Relaxed structures from a DFT study of one impact of a neutral 50 eV Ar atom on fluorinated monoclinic HfO2(-111), with 18.3 F per nm²; incident along the normal, on a line that passes 1.14 Å from F 1.0 Å above the top and 1.30 Å from Hf 0.5 Å below the top

They can include metastable forms, forms that only their symmetry keeps from distorting, and reference structures, such as a clean host or a free molecule. Many lattices were held, and may come from another functional. Learned potentials proposed many of the starting structures, and made any amorphous part.

A slab after an impact (1 Ar, 48 F, 36 Hf and 48 O atoms), relaxed in r2SCAN with the first 45 atoms held:
133
Lattice="11.8704 0 0 -4.9449 11.0328 0 0 0 24.8" pbc="T T F"
F 9.338 1.95 2.002
F 3.736 5.632 2
F -1.868 9.308 2
F 6.496 1.331 2.55
F 0.893 5.012 2.549
F 7.156 8.689 2.55
F 2.478 2.905 2.79
F 8.741 6.584 2.793
F 3.136 10.257 2.793
F -0.059 2.375 2.91
F 6.208 6.051 2.912
F 0.603 9.726 2.913
F 7.902 3.656 3.112
F 2.297 7.333 3.113
F -3.308 11.009 3.113
F 10.588 0.273 3.436
F 4.982 3.952 3.436
F -0.624 7.63 3.437
O 4.238 0.622 3.831
Hf 9.644 2.478 3.787
O -1.368 4.301 3.831
Hf 4.039 6.155 3.787
O 4.898 7.978 3.832
Hf -1.566 9.832 3.787
Hf 6.326 0.195 4.047
Hf 0.721 3.875 4.045
Hf 6.986 7.552 4.046
Hf 3.796 2.488 4.232
Hf -1.809 6.166 4.234
Hf 4.457 9.844 4.234
F 8.348 0.873 4.5
F 2.743 4.551 4.499
F -2.862 8.229 4.502
Hf 0.484 0.349 4.714
Hf 6.749 4.027 4.713
Hf 1.144 7.705 4.713
F 1.806 2.053 4.871
O 5.873 2.157 4.941
F 8.072 5.729 4.874
O 0.267 5.835 4.941
F 2.467 9.407 4.875
O 6.533 9.512 4.942
O -0.677 2.062 5.205
O 5.588 5.74 5.205
O -0.017 9.419 5.206
O 8.465 3.208 5.409
O 2.934 6.954 5.463
O -2.713 10.571 5.486
O 3.745 2.88 6.195
O 1.043 3.868 6.201
O -1.802 6.573 6.233
O 4.473 10.196 6.208
O 6.559 0.148 6.45
O 7.301 7.525 6.602
O 0.248 0.281 6.831
O 6.465 3.947 6.784
O 0.886 7.646 6.827
Hf 5.427 1.965 7.076
O -1.531 4.092 7.111
Hf -0.235 2.43 7.156
Hf -0.055 5.556 7.214
Hf 6.194 9.343 7.152
O 4.197 0.392 7.313
O 9.628 1.674 7.34
Hf 0.386 9.641 7.305
Hf 8.473 3.416 7.367
Hf 5.922 5.923 7.353
O 4.015 5.345 7.505
Hf 2.963 7.2 7.507
O 4.975 7.759 7.467
O -1.581 9.009 7.599
Hf -2.676 10.811 7.553
Hf 8.348 0.155 7.712
Hf 2.549 3.849 7.807
Hf -2.814 7.426 7.788
O 7.263 1.883 8.097
O 2.472 9.264 8.056
O 7.989 5.42 8.208
O 1.716 1.788 8.251
O 1.765 5.774 8.253
O 0.483 3.877 8.443
O -3.945 9.278 8.458
O 4.368 2.879 8.667
O 5.146 10.317 8.715
O -1.162 6.45 8.802
O 0.459 9.85 9.403
Ar 10.712 2.279 9.517
O 5.724 5.656 9.603
O 2.815 0.009 9.664
O 3.409 7.509 9.681
F 6.65 3.44 9.844
O 8.075 0.11 10.038
F 0.26 0.204 10.033
O -3.244 7.246 9.994
O 2.456 3.736 10.101
Hf 2.226 9.131 10.134
F 0.855 7.311 10.201
Hf 1.836 1.712 10.301
Hf 7.729 5.377 10.255
Hf 4.668 3.706 10.442
F 6.221 8.427 10.381
O 8.809 3.672 10.537
F 5.769 1.146 10.597
Hf -1.189 6.944 10.736
Hf 5.144 10.747 10.676
F -0.277 4.719 10.845
Hf -3.642 9.29 10.8
O -1.568 8.863 11.039
Hf -0.598 10.672 11.084
Hf 4.778 7.039 11.2
F 3.636 1.924 11.299
Hf 7.595 1.923 11.344
Hf 1.82 5.492 11.263
O 3.874 5.249 11.435
F 4.004 9.253 11.453
F 0.363 2.353 11.633
O 9.672 1.423 11.672
F 1.967 0.04 11.833
F -2.393 5.631 11.817
F 6.651 5.997 11.828
F 1.131 9.587 11.775
F 5.917 3.189 12.014
Hf 10.305 3.395 12.049
F 2.616 7.226 12.014
F 6.511 10.158 12.012
F 0.107 6.549 12.273
F 8.14 8.27 12.388
F 7.234 0.802 12.802
F 1.663 4.426 12.788
F 8.448 3.187 12.903
F 5.046 7.555 12.997
F -0.604 10.971 12.956
F -1.003 3.876 13.761
